Relaxed point defects in CoNi3Si4 (Pm)

Each is one defect in a periodic cell, named by the atoms that it adds and removes. Nearby atoms may have rearranged, and its site needn't be the most stable one. Unless it was free, the lattice is the bulk crystal's, which may come from another functional.

Mn in place of one Co atom (Co7MnNi24Si32, net moment 1.3 μB), relaxed in r2SCAN:
64
Lattice="-5.1056 6.5166 -5.6537 -5.1056 -6.5166 -5.6537 -5.1371 -6.5166 5.6553" pbc="T T T"
Ni -10.154 -1.624 -7.798
Si -8.568 -3.253 -7.162
Si -8.566 0 -7.146
Si -11.78 -4.887 -6.283
Si -6.7 -4.867 -6.298
Si -6.649 -1.636 -6.255
Si -6.649 1.636 -6.255
Co -10.227 -3.266 -5.656
Co -10.223 -6.517 -5.649
Co -10.225 0 -5.637
Ni -12.768 -6.517 -5.002
Ni -7.699 -6.517 -5.006
Ni -12.794 -3.271 -4.984
Ni -7.676 -3.252 -4.98
Ni -7.668 0 -4.981
Si -9.293 -4.889 -4.367
Si -9.305 -1.636 -4.368
Si -4.183 -1.649 -4.386
Si -4.183 1.649 -4.386
Si -4.161 -4.909 -4.337
Si -4.161 4.909 -4.337
Si -11.096 -6.517 -3.484
Si -5.981 -6.517 -3.512
Si -11.102 -3.271 -3.502
Si -5.982 -3.273 -3.489
Si -5.967 0 -3.498
Si -5.982 3.273 -3.489
Ni -12.723 -8.139 -2.805
Ni -7.609 -8.136 -2.812
Ni -12.723 -4.895 -2.805
Ni -7.609 -4.898 -2.812
Ni -7.599 -1.625 -2.836
Ni -7.599 1.625 -2.836
Ni -10.163 -8.153 -2.156
Ni -10.163 -4.88 -2.156
Ni -10.17 -1.662 -2.184
Ni -5.045 -1.636 -2.176
Ni -5.045 1.636 -2.176
Ni -5.048 -4.893 -2.145
Si -8.574 -9.786 -1.509
Si -8.583 -6.517 -1.499
Si -3.463 -3.263 -1.508
Si -8.574 -3.247 -1.509
Si -8.576 0 -1.539
Si -3.472 0 -1.527
Si -6.68 -8.147 -0.602
Si -6.68 -4.887 -0.602
Si -1.595 -1.65 -0.645
Si -6.675 -1.629 -0.629
Co -10.236 -9.826 0.006
Co -10.237 -6.517 0.006
Co -5.121 -3.251 -0.003
Co -10.236 -3.207 0.006
Ni -7.69 -6.517 0.677
Ni -2.57 -3.264 0.674
Ni -7.688 -3.246 0.669
Si -4.199 -4.881 1.285
Si -4.188 -1.628 1.286
Si -5.994 -6.517 2.184
Si -5.997 -3.246 2.151
Ni -7.636 -8.152 2.82
Ni -7.636 -4.881 2.82
Ni -5.065 -4.854 3.469
Mn -5.16 -6.517 5.605

Mn in place of one Ni atom (Co8MnNi23Si32, net moment 1.9 μB), relaxed in r2SCAN:
64
Lattice="-5.1056 6.5166 -5.6537 -5.1056 -6.5166 -5.6537 -5.1371 -6.5166 5.6553" pbc="T T T"
Ni -10.147 -1.616 -7.823
Si -8.564 -3.24 -7.172
Si -8.567 0.025 -7.141
Si -6.685 -4.887 -6.281
Si -6.651 -1.621 -6.259
Si -6.692 1.629 -6.306
Si -11.791 -4.887 -6.243
Co -5.113 -6.489 -5.663
Co -10.218 -3.256 -5.656
Co -5.113 -3.286 -5.663
Co -5.107 0.029 -5.64
Co -5.107 3.229 -5.64
Ni -12.79 -6.564 -5.009
Ni -7.676 -6.525 -4.993
Ni -7.676 -3.25 -4.993
Ni -7.67 -0.006 -4.961
Si -9.291 -4.887 -4.383
Si -4.158 -4.887 -4.382
Si -9.301 -1.623 -4.372
Si -4.193 -1.635 -4.385
Si -4.172 1.629 -4.351
Si -4.193 4.894 -4.385
Si -11.082 -6.543 -3.506
Si -5.986 -6.515 -3.505
Si -5.986 -3.26 -3.505
Si -11.082 -3.232 -3.506
Si -5.978 0 -3.479
Si -5.978 3.258 -3.479
Mn -12.692 -4.887 -2.86
Ni -12.739 -8.111 -2.819
Ni -7.608 -8.138 -2.829
Ni -7.614 -4.887 -2.821
Ni -7.608 -1.637 -2.829
Ni -7.605 1.629 -2.809
Ni -10.166 -8.161 -2.159
Ni -10.142 -4.887 -2.181
Ni -5.072 -4.887 -2.179
Ni -10.166 -1.613 -2.159
Ni -5.042 -1.642 -2.169
Ni -5.046 1.629 -2.152
Si -8.575 -9.773 -1.506
Si -8.593 -6.521 -1.507
Si -8.593 -3.254 -1.507
Si -3.461 -3.284 -1.487
Si -8.575 -0.002 -1.506
Si -3.458 -0.019 -1.518
Si -6.673 -8.127 -0.633
Si -6.688 -4.887 -0.611
Si -6.673 -1.648 -0.633
Si -1.545 -1.637 -0.606
Co -5.12 -6.501 0.014
Co -5.12 -3.274 0.014
Co -5.113 -0.002 -0.002
Ni -7.684 -9.727 0.645
Ni -7.692 -6.524 0.671
Ni -7.692 -3.25 0.671
Ni -2.565 -3.252 0.693
Si -4.184 -4.887 1.302
Si -4.195 -1.636 1.282
Si -6.007 -6.517 2.17
Si -6.007 -3.258 2.17
Ni -7.633 -8.181 2.835
Ni -7.628 -4.887 2.836
Ni -5.065 -4.887 3.491

Mn in place of one Si atom (Co8MnNi24Si31, net moment 5.1 μB), relaxed in r2SCAN:
64
Lattice="-5.1056 6.5166 -5.6537 -5.1056 -6.5166 -5.6537 -5.1371 -6.5166 5.6553" pbc="T T T"
Ni -10.136 -1.62 -7.801
Si -8.571 -3.281 -7.173
Si -8.535 0.012 -7.132
Si -11.79 -4.885 -6.312
Si -6.624 -4.885 -6.261
Si -6.692 -1.624 -6.309
Mn -6.666 1.632 -6.091
Co -10.23 -6.48 -5.658
Co -10.23 -3.291 -5.659
Co -10.224 -0.017 -5.642
Ni -12.785 -6.494 -5.001
Ni -7.667 -6.522 -4.995
Ni -12.786 -3.277 -5.002
Ni -7.667 -3.248 -4.995
Ni -7.744 -0.181 -4.917
Si -4.237 1.631 -4.487
Si -9.275 -4.885 -4.366
Si -4.198 -4.885 -4.422
Si -9.349 -1.684 -4.348
Si -4.127 -1.655 -4.314
Si -4.127 4.918 -4.314
Si -11.121 -6.472 -3.473
Si -5.969 -6.518 -3.495
Si -11.121 -3.298 -3.473
Si -5.969 -3.253 -3.495
Si -5.986 -0.028 -3.522
Si -5.986 3.29 -3.522
Ni -12.769 -4.885 -2.855
Ni -7.596 1.631 -2.857
Ni -12.708 -8.158 -2.82
Ni -7.611 -8.098 -2.805
Ni -7.579 -4.885 -2.823
Ni -7.611 -1.673 -2.805
Ni -10.167 -8.127 -2.177
Ni -10.121 -4.885 -2.183
Ni -5.032 -4.885 -2.178
Ni -10.167 -1.644 -2.177
Ni -5.056 1.631 -2.212
Ni -5.03 -1.634 -2.147
Si -8.574 -9.757 -1.53
Si -8.57 -6.499 -1.489
Si -8.57 -3.272 -1.489
Si -3.43 -3.266 -1.478
Si -8.574 -0.013 -1.53
Si -3.465 0.027 -1.519
Si -1.587 -1.63 -0.656
Si -6.679 -8.141 -0.613
Si -6.642 -4.885 -0.606
Si -6.679 -1.629 -0.613
Co -10.231 -9.702 -0.007
Co -10.196 -6.689 0.017
Co -5.119 -3.237 0.011
Co -10.196 -3.082 0.017
Co -10.231 -0.069 -0.008
Ni -7.67 -6.497 0.674
Ni -7.67 -3.274 0.674
Ni -2.639 -3.073 0.737
Si -4.142 -4.885 1.242
Si -4.244 -1.57 1.306
Si -5.979 -6.5 2.162
Si -5.979 -3.271 2.162
Ni -7.602 -8.129 2.834
Ni -7.645 -4.885 2.807
Ni -5.044 -4.885 3.489
